Relaxed point defects in ZnSiP2 (Pna21)

Each is one defect in a periodic cell, named by the atoms that it adds and removes. Nearby atoms may have rearranged, and its site needn't be the most stable one. Unless it was free, the lattice is the bulk crystal's, which may come from another functional.

Si in place of one Zn atom (P32Si17Zn15, charge +2), relaxed in r2SCAN:
64
Lattice="-6.457 -7.5692 6.2021 6.457 -7.5692 6.2021 -6.457 7.5692 6.2021" pbc="T T T"
P 0.607 -2.784 2.372
Si -0.483 -0.948 3.084
P -3.678 -2.892 5.317
P -0.461 -0.854 5.346
P 2.624 -6.56 5.446
P -3.834 -6.584 5.465
P -0.615 -4.82 5.457
P -3.812 1.024 5.466
Si -5.971 -6.622 6.182
Si 0.524 -6.61 6.215
Si -2.748 -4.747 6.176
Si 3.723 -4.729 6.182
Zn -5.877 -2.855 6.158
Zn 0.57 -2.843 6.188
Zn -2.661 -0.936 6.196
Si -5.961 0.967 6.17
Si -2.759 2.88 6.203
Zn -5.897 4.732 6.213
P -6.006 -6.674 8.447
P -2.78 -4.668 8.446
P 3.685 -4.678 8.446
P -6.003 0.886 8.441
P 0.616 -10.356 8.491
P 0.468 -6.661 8.46
P -5.854 -2.796 8.53
P -2.782 2.904 8.451
P -2.635 -8.561 8.564
P 3.842 -8.557 8.559
P 0.608 -2.786 8.552
P -2.622 -0.998 8.569
Si -3.74 -2.82 9.245
Si -6.939 -0.979 9.243
Si -3.723 -10.393 9.298
Si 2.792 -10.403 9.256
Si -0.514 -8.485 9.255
Zn -3.808 -6.615 9.287
Zn 2.67 -6.623 9.308
Zn -7.023 -4.714 9.259
Zn -0.578 -4.705 9.288
Si -0.488 -0.964 9.281
Zn -3.804 0.938 9.283
Zn -7.014 2.84 9.298
P -0.428 -8.465 11.516
P -10.159 -2.876 11.539
P -0.468 -0.901 11.544
P -0.603 -12.355 11.649
P -3.684 -10.454 11.554
P -3.735 -2.891 11.572
P -6.889 -0.95 11.566
P -3.813 -6.581 11.655
P -0.617 -4.766 11.653
P -7.022 -4.728 11.67
Zn -2.625 -8.524 12.397
Si -5.914 -6.623 12.412
Si -2.732 -4.773 12.412
Si -5.871 -2.845 12.378
Zn -9.143 -0.955 12.417
Zn -2.657 -0.894 12.409
P -5.991 -6.681 14.66
P -2.765 -4.697 14.656
P -2.615 -8.572 14.77
Si -3.722 -10.404 15.476
Zn -3.794 -6.641 15.514
Zn -7.052 -4.761 15.491

Si in place of one Zn atom (P32Si17Zn15, charge +1, atomic moments summing to 0.4 μB), loosely relaxed in r2SCAN:
64
Lattice="-6.457 -7.5692 6.2021 6.457 -7.5692 6.2021 -6.457 7.5692 6.2021" pbc="T T T"
P 0.62 -2.784 2.359
Si -0.484 -0.965 3.089
P -3.693 -2.888 5.325
P -0.467 -0.932 5.349
P -3.823 -6.576 5.473
P 2.623 -6.542 5.45
P -0.612 -4.746 5.451
P -3.809 1.023 5.464
Si -5.967 -6.628 6.185
Si 0.508 -6.534 6.188
Si -2.741 -4.726 6.18
Si 3.734 -4.727 6.179
Zn 0.58 -2.85 6.198
Zn -5.884 -2.848 6.172
Zn -2.666 -0.943 6.2
Si -5.963 0.971 6.166
Si -2.72 2.86 6.193
Zn -5.877 4.731 6.196
P 0.467 -6.644 8.441
P 3.696 -4.676 8.446
P -6.004 0.894 8.441
P -2.77 2.901 8.445
P -6.008 -6.68 8.454
P -2.781 -4.666 8.454
P -5.866 -2.782 8.55
P -2.631 -8.563 8.552
P 3.841 -8.562 8.563
P 0.618 -2.788 8.561
P -2.63 -1.004 8.578
Si -0.499 -8.491 9.222
Si -3.712 -10.396 9.293
Si 2.777 -10.405 9.263
Zn -3.805 -6.62 9.291
Zn 2.666 -6.621 9.304
Zn -7.015 -4.719 9.283
Zn -0.575 -4.705 9.298
Si -3.752 -2.825 9.268
Si -6.944 -0.951 9.271
Si -0.489 -0.969 9.282
Zn -3.803 0.945 9.287
Zn -7.014 2.853 9.293
P -0.417 -8.459 11.493
P -10.122 -2.882 11.543
P -0.48 -0.903 11.548
P -0.591 -12.355 11.647
P -3.672 -10.453 11.554
P -3.799 -2.898 11.592
P -6.855 -0.866 11.571
P -3.828 -6.593 11.66
P -6.988 -4.815 11.684
P -0.634 -4.762 11.663
Zn -2.615 -8.517 12.387
Si -5.941 -6.689 12.398
Si -2.771 -4.769 12.412
Si -5.966 -2.871 12.37
Zn -9.101 -0.944 12.399
Zn -2.688 -0.905 12.408
P -5.994 -6.694 14.652
P -2.77 -4.696 14.659
P -5.837 -2.799 14.67
P -2.612 -8.566 14.762
Si -3.708 -10.401 15.481
Zn -3.801 -6.643 15.518
Zn -7.034 -4.758 15.481

P in place of one Si atom (P81Si39Zn40, charge +1), relaxed in r2SCAN:
160
Lattice="0 15.1385 0 6.457 7.5692 -12.4041 -12.914 7.5692 -6.2021" pbc="T T T"
P -6.003 16.04 -16.377
P -2.769 18.025 -16.359
P -5.999 23.6 -16.361
P -2.766 25.597 -16.369
P -2.621 21.71 -16.259
P -2.626 14.142 -16.246
P -5.853 19.918 -16.245
P -5.856 27.489 -16.238
Si -3.713 12.308 -15.537
Si -6.938 14.196 -15.547
Si -0.486 14.189 -15.533
Zn -3.812 16.075 -15.54
Zn -7.02 17.982 -15.529
Zn -0.564 17.993 -15.52
Si -3.713 19.881 -15.54
Si -6.947 21.753 -15.529
Si -0.486 21.755 -15.536
Zn -3.794 23.648 -15.519
Zn -7.032 25.547 -15.513
Zn -0.566 25.561 -15.513
P -3.688 12.24 -13.269
P 2.764 12.253 -13.262
P -0.481 14.249 -13.261
P -3.687 19.825 -13.269
P 2.757 19.818 -13.261
P -6.92 21.81 -13.258
P -0.463 21.815 -13.268
P -0.61 10.359 -13.151
P -6.912 14.276 -13.237
P 2.607 16.138 -13.153
P -0.632 17.914 -13.157
P -3.834 23.704 -13.154
P -3.878 16.13 -13.145
P -7.047 17.899 -13.14
P 2.615 23.706 -13.15
P -7.068 25.5 -13.149
Si -2.741 10.391 -12.426
Si 3.707 10.398 -12.432
Zn -5.872 12.283 -12.402
Zn 0.561 12.298 -12.413
Zn -9.142 14.216 -12.393
Zn -2.673 14.173 -12.399
Zn 3.789 14.207 -12.416
P -5.977 16.093 -12.435
Si 0.475 16.092 -12.427
Si -9.216 17.943 -12.412
Si -2.757 17.986 -12.415
Si 3.706 17.965 -12.432
Zn -5.868 19.875 -12.399
Zn 0.553 19.862 -12.414
Zn -9.119 21.778 -12.406
Zn -2.658 21.775 -12.411
Zn 3.789 21.773 -12.413
Si -5.967 23.664 -12.427
Si 0.481 23.664 -12.43
Si -9.201 25.536 -12.426
P 0.45 8.464 -10.161
P -9.227 10.456 -10.16
P -2.772 10.451 -10.159
P 3.688 10.454 -10.158
P -5.997 16.044 -10.195
P 0.456 16.034 -10.16
P -9.236 18.021 -10.153
P -2.768 18.029 -10.156
P 3.687 18.024 -10.164
P -6 23.602 -10.159
P 3.833 14.142 -10.051
P 3.835 6.576 -10.038
P -5.845 12.34 -10.048
P 0.612 12.345 -10.046
P -9.089 14.139 -10.04
P -2.616 14.131 -10.046
P -5.848 19.927 -10.045
P 0.609 19.92 -10.048
P -9.084 21.709 -10.047
P -2.623 21.706 -10.05
Si -6.95 14.165 -9.35
Zn -3.799 8.502 -9.308
Zn 2.65 8.51 -9.318
Zn -7.031 10.41 -9.306
Zn -0.57 10.414 -9.308
Si -10.179 12.3 -9.325
Si -3.709 12.302 -9.322
Si 2.75 12.309 -9.332
Si -0.474 14.18 -9.327
Zn -10.265 16.076 -9.3
Zn -3.774 16.071 -9.323
Zn 2.659 16.077 -9.312
Zn -7.037 18.009 -9.321
Zn -0.559 17.987 -9.306
Si -10.178 19.884 -9.322
Si -3.714 19.882 -9.321
Si 2.746 19.875 -9.332
Si -6.951 21.758 -9.325
Si -0.488 21.751 -9.328
Zn -10.256 23.648 -9.309
P 2.791 4.69 -7.063
P -0.459 6.665 -7.059
P -10.148 12.246 -7.058
P 2.807 12.241 -7.062
P -3.684 12.254 -7.059
P -0.444 14.232 -7.059
P -6.911 14.251 -7.08
P -10.147 19.814 -7.054
P -3.688 19.823 -7.057
P -6.919 21.818 -7.058
P 2.608 8.562 -6.952
P -3.836 16.139 -6.959
P -7.06 17.926 -6.958
P -10.296 8.563 -6.945
P -3.833 8.57 -6.946
P -7.067 10.359 -6.945
P -0.606 10.357 -6.946
P -10.298 16.132 -6.943
P 2.621 16.139 -6.949
P -0.6 17.927 -6.946
Zn 0.582 4.724 -6.209
Zn -2.661 6.636 -6.21
Si -12.437 8.525 -6.247
Si -5.969 8.528 -6.228
Si 0.47 8.519 -6.223
Si -9.202 10.394 -6.228
Si -2.742 10.4 -6.224
Zn -12.352 12.286 -6.212
Zn -5.888 12.297 -6.219
Zn 0.589 12.28 -6.208
Zn -9.118 14.197 -6.222
Zn -2.652 14.205 -6.217
Si -12.437 16.092 -6.226
Si -5.969 16.096 -6.234
Si 0.486 16.091 -6.225
Si -9.2 17.961 -6.233
Si -2.739 17.973 -6.231
Zn -12.354 19.856 -6.211
Zn -5.891 19.869 -6.214
Zn -9.121 21.767 -6.212
P -6.001 8.468 -3.96
P 0.454 8.459 -3.956
P -2.773 10.453 -3.956
P -6.001 16.037 -3.965
P 0.458 16.029 -3.957
P -2.778 18.021 -3.962
P -5.849 12.356 -3.852
P -2.623 14.139 -3.852
P -5.853 4.786 -3.848
P 0.604 4.775 -3.844
P -2.622 6.568 -3.848
P 0.606 12.344 -3.844
Zn -0.576 2.839 -3.116
Si -3.716 4.74 -3.129
Si -0.489 6.608 -3.123
Zn -3.8 8.501 -3.112
Zn -0.573 10.41 -3.108
Si -3.714 12.309 -3.129
Si -0.488 14.179 -3.131
Zn -3.799 16.07 -3.111
P -0.463 6.67 -0.854
P -0.465 14.238 -0.86
P -0.616 2.789 -0.751
P -0.614 10.355 -0.744
